Relaxed crystal structures

Na8P2Se (Immm), relaxed in r2SCAN:
{"group": "Immm", "cell": {"a": 4.842, "b": 6.919, "c": 14.608}, "sites": [["Na", "4g", 0, 0.2865, 0], ["Na", "4i", 0, 0, 0.1813], ["Na", "8l", 0, 0.2311, 0.345], ["P", "4j", 0.5, 0, 0.3217], ["Se", "2b", 0, 0.5, 0.5]]}

Na3PSe4 (I-43m), relaxed in r2SCAN:
{"group": "I-43m", "cell": {"a": 7.308}, "sites": [["Na", "6b", 0, 0.5, 0.5], ["P", "2a", 0, 0, 0], ["Se", "8c", 0.1757, 0.1757, 0.1757]]}

Cd2P2Se6 (R-3), relaxed in r2SCAN:
{"group": "R-3", "cell": {"a": 6.559, "c": 21.135}, "sites": [["Cd", "6c", 0, 0, 0.1692], ["P", "6c", 0, 0, 0.4464], ["Se", "18f", 0.327, -0.0166, 0.0829]]}

Pb2P2Se6 (P21/c), relaxed in r2SCAN:
{"group": "P2_1/n", "cell": {"a": 7.039, "b": 7.758, "c": 9.824, "beta": 91.65}, "sites": [["Pb", "4e", 0.9643, 0.382, 0.2507], ["P", "4e", 0.4399, 0.3932, 0.0632], ["Se", "4e", 0.3896, 0.5027, 0.2642], ["Se", "4e", 0.1822, 0.3006, 0.9554], ["Se", "4e", 0.6609, 0.1943, 0.0577]]}

Zn2P2Se6 (R-3), relaxed in r2SCAN:
{"group": "R-3", "cell": {"a": 6.308, "c": 20.883}, "sites": [["Zn", "6c", 0, 0, 0.167], ["P", "6c", 0, 0, 0.4468], ["Se", "18f", 0.3324, 0.0025, 0.0864]]}

Ga3PSe3 (Pc), relaxed in r2SCAN:
{"group": "Pc", "cell": {"a": 6.706, "b": 7.772, "c": 6.682, "beta": 108.98}, "sites": [["Ga", "2a", 0.4752, 0.867, 0.4907], ["Ga", "2a", 0.0062, 0.3698, -0.0073], ["Ga", "2a", 0.5, 0.3781, 0.5], ["P", "2a", 0.6284, 0.375, 0.8752], ["Se", "2a", 0.1079, 0.8804, 0.3566], ["Se", "2a", 0.6378, 0.8795, 0.8791], ["Se", "2a", 0.1163, 0.3566, 0.3812]]}

Ga3PSe3 (C2221), relaxed in r2SCAN:
{"group": "C222_1", "cell": {"a": 10.792, "b": 11.17, "c": 5.473}, "sites": [["Ga", "4a", 0.3758, 0, 0], ["Ga", "8c", 0.119, 0.2531, 0.0146], ["P", "4b", 0, 0.6223, 0.25], ["Se", "4b", 0, 0.1209, 0.25], ["Se", "8c", 0.763, 0.8822, 0.2415]]}

Al3PSe3 (Pmm2), relaxed in r2SCAN:
{"group": "Pmm2", "cell": {"a": 3.86, "b": 7.699, "c": 5.583}, "sites": [["Al", "1b", 0, 0.5, 0], ["Al", "2h", 0.5, 0.2442, 0.4885], ["P", "1d", 0.5, 0.5, 0.2458], ["Se", "1c", 0.5, 0, 0.2444], ["Se", "2g", 0, 0.2406, 0.7581]]}

Al3PSe3 (Amm2), relaxed in r2SCAN:
{"group": "Amm2", "cell": {"a": 3.845, "b": 7.683, "c": 11.087}, "sites": [["Al", "2a", 0, 0, 0.5], ["Al", "4e", 0.5, 0.2353, 0.2427], ["P", "2b", 0.5, 0, 0.6257], ["Se", "2b", 0.5, 0, 0.1131], ["Se", "4d", 0, 0.2628, 0.3791]]}

Al3PSe3 (Pm), relaxed in r2SCAN:
{"group": "Pm", "cell": {"a": 6.745, "b": 3.842, "c": 6.36, "beta": 89.69}, "sites": [["Al", "1b", 0.51, 0.5, 0.995], ["Al", "1a", 0.3292, 0, 0.5048], ["Al", "1b", 0.819, 0.5, 0.5281], ["P", "1b", 0.495, 0.5, 0.3749], ["Se", "1b", 0.8372, 0.5, 0.891], ["Se", "1a", -0.0077, 0, 0.37], ["Se", "1a", 0.3092, 0, 0.8861]]}

Ga3PSe3 (Cmc21), relaxed in r2SCAN:
{"group": "Cmc2_1", "cell": {"a": 7.686, "b": 13.437, "c": 6.375}, "sites": [["Ga", "4a", 0, 0.5816, 0], ["Ga", "8b", 0.2583, 0.3347, -0.0054], ["P", "4a", 0, 0.585, 0.3738], ["Se", "4a", 0, 0.0788, 0.3649], ["Se", "8b", 0.2678, 0.3393, 0.3823]]}

Al3PSe3 (Pmn21), relaxed in r2SCAN:
{"group": "Pmn2_1", "cell": {"a": 3.856, "b": 13.511, "c": 6.366}, "sites": [["Al", "2a", 0, 0.9485, 0.5], ["Al", "2a", 0, 0.3019, 0.0221], ["Al", "2a", 0, 0.4552, 0.4871], ["P", "2a", 0, 0.4582, 0.8642], ["Se", "2a", 0, 0.2883, 0.3822], ["Se", "2a", 0, 0.7873, 0.3613], ["Se", "2a", 0, 0.9548, 0.8859]]}

Al3PSe3 (Cm), relaxed in r2SCAN:
{"group": "Im", "cell": {"a": 6.732, "b": 3.849, "c": 12.701, "beta": 89.24}, "sites": [["Al", "2a", 0.01, 0, 0.5], ["Al", "2a", 0.3241, 0, 0.2623], ["Al", "2a", 0.312, 0, 0.7594], ["P", "2a", 0.987, 0, 0.6893], ["Se", "2a", 0.3378, 0, 0.4449], ["Se", "2a", 0.9874, 0, 0.1879], ["Se", "2a", 0.3053, 0, 0.949]]}

Al3PSe3 (Cm), relaxed in HSE06:
{"group": "Cm", "cell": {"a": 12.881, "b": 3.845, "c": 6.761, "beta": 98.73}, "sites": [["Al", "2a", 0.745, 0, 0.247], ["Al", "2a", 0.5071, 0, 0.4727], ["Al", "2a", 0.2481, 0, 0.7277], ["P", "2a", 0.3192, 0, 0.4248], ["Se", "2a", 0.5635, 0, 0.1651], ["Se", "2a", 0.0595, 0, 0.6909], ["Se", "2a", 0.8164, 0, 0.9257]]}

Ga3PSe3 (Cm), relaxed in HSE06:
{"group": "Im", "cell": {"a": 6.73, "b": 7.738, "c": 6.733, "beta": 109.46}, "sites": [["Ga", "2a", 0.485, 0, 0.495], ["Ga", "4b", 0.0168, 0.2347, 0.4988], ["P", "2a", 0.1217, 0, 0.3436], ["Se", "2a", 0.6485, 0, 0.8809], ["Se", "4b", 0.1301, 0.2385, 0.887]]}

Ga5P3Se3 (I212121), relaxed in HSE06:
{"group": "I2_12_12_1", "cell": {"a": 10.894, "b": 16.623, "c": 5.477}, "sites": [["Ga", "4a", 0.6273, 0, 0.25], ["Ga", "8d", 0.3689, 0.1688, 0.2656], ["Ga", "8d", 0.6255, 0.1674, 0.7525], ["P", "4b", 0.25, 0.5831, 0], ["P", "4b", 0.25, 0.2508, 0], ["P", "4c", 0, 0.25, 0.4956], ["Se", "4b", 0.25, 0.9206, 0], ["Se", "8d", 0.0096, 0.9205, 0.4919]]}

Al3PSe3 (Pc), relaxed in HSE06:
{"group": "Pc", "cell": {"a": 7.774, "b": 6.737, "c": 7.379, "beta": 120.9}, "sites": [["Al", "2a", 0.5, 0.0734, 0], ["Al", "2a", 0.7576, 0.5779, -0.0074], ["Al", "2a", 0.2755, 0.598, 0.0056], ["P", "2a", 0.4542, 0.5907, 0.3821], ["Se", "2a", 0.1935, 0.0824, 0.3746], ["Se", "2a", 0.7172, 0.0772, 0.3873], ["Se", "2a", 0.959, 0.5904, 0.3765]]}

Al3PSe3 (Pc), relaxed in r2SCAN:
{"group": "Pc", "cell": {"a": 7.765, "b": 6.729, "c": 7.395, "beta": 120.9}, "sites": [["Al", "2a", 0.5, 0.0739, 0], ["Al", "2a", 0.758, 0.5783, -0.007], ["Al", "2a", 0.2749, 0.598, 0.0054], ["P", "2a", 0.4538, 0.5902, 0.3813], ["Se", "2a", 0.193, 0.082, 0.3743], ["Se", "2a", 0.7171, 0.0767, 0.387], ["Se", "2a", 0.9584, 0.5911, 0.3762]]}

Al4P2Se3 (Cc), relaxed in HSE06:
{"group": "Cc", "cell": {"a": 19.54, "b": 6.737, "c": 7.397, "beta": 121.06}, "sites": [["Al", "4a", 0.797, 0.0821, 0], ["Al", "4a", 0.6079, 0.0988, 0.0092], ["Al", "4a", 0.4012, 0.0749, 0.9967], ["Al", "4a", 0.2013, 0.0726, 0.0031], ["P", "4a", 0.6773, 0.0913, 0.3847], ["P", "4a", 0.2797, 0.0869, 0.3813], ["Se", "4a", 0.0779, 0.0836, 0.3713], ["Se", "4a", 0.8806, 0.0786, 0.3859], ["Se", "4a", 0.4811, 0.0885, 0.379]]}

Hg2P2Se6 (C2/c), relaxed in r2SCAN:
{"group": "C2/c", "cell": {"a": 6.844, "b": 11.387, "c": 14.581, "beta": 98.77}, "sites": [["Hg", "8f", 0.2703, 0.5606, -0.0268], ["P", "8f", 0.2903, 0.2648, 0.0791], ["Se", "8f", 0.6159, 0.2613, 0.1155], ["Se", "8f", 0.1695, 0.4378, 0.1109], ["Se", "8f", 0.1582, 0.1266, 0.1489]]}

Al3PSe3 (C2221), relaxed in r2SCAN:
{"group": "C222_1", "cell": {"a": 10.804, "b": 11.18, "c": 5.473}, "sites": [["Al", "4a", 0.3741, 0, 0], ["Al", "8c", 0.1183, 0.252, 0.0157], ["P", "4b", 0, 0.6218, 0.25], ["Se", "4b", 0, 0.1222, 0.25], ["Se", "8c", 0.7605, 0.8793, 0.246]]}

Al3PSe3 (Pc), relaxed in r2SCAN:
{"group": "Pc", "cell": {"a": 6.709, "b": 7.783, "c": 6.684, "beta": 108.93}, "sites": [["Al", "2a", 0.4752, 0.8682, 0.4907], ["Al", "2a", 0.0077, 0.3677, 0.9916], ["Al", "2a", 0.5, 0.3768, 0.4989], ["P", "2a", 0.6294, 0.3747, 0.8752], ["Se", "2a", 0.1113, 0.8793, 0.3591], ["Se", "2a", 0.6321, 0.8796, 0.8765], ["Se", "2a", 0.1188, 0.3631, 0.377]]}

Al3PSe3 (Cc), relaxed in r2SCAN:
{"group": "Cc", "cell": {"a": 7.756, "b": 13.393, "c": 7.396, "beta": 120.94}, "sites": [["Al", "4a", 0.495, 0.0378, 0], ["Al", "4a", 0.7582, 0.7888, 0.995], ["Al", "4a", 0.2649, 0.7987, 0.0094], ["P", "4a", 0.458, 0.7925, 0.3847], ["Se", "4a", 0.1875, 0.04, 0.3793], ["Se", "4a", 0.7119, 0.0383, 0.3867], ["Se", "4a", 0.9465, 0.8007, 0.3795]]}
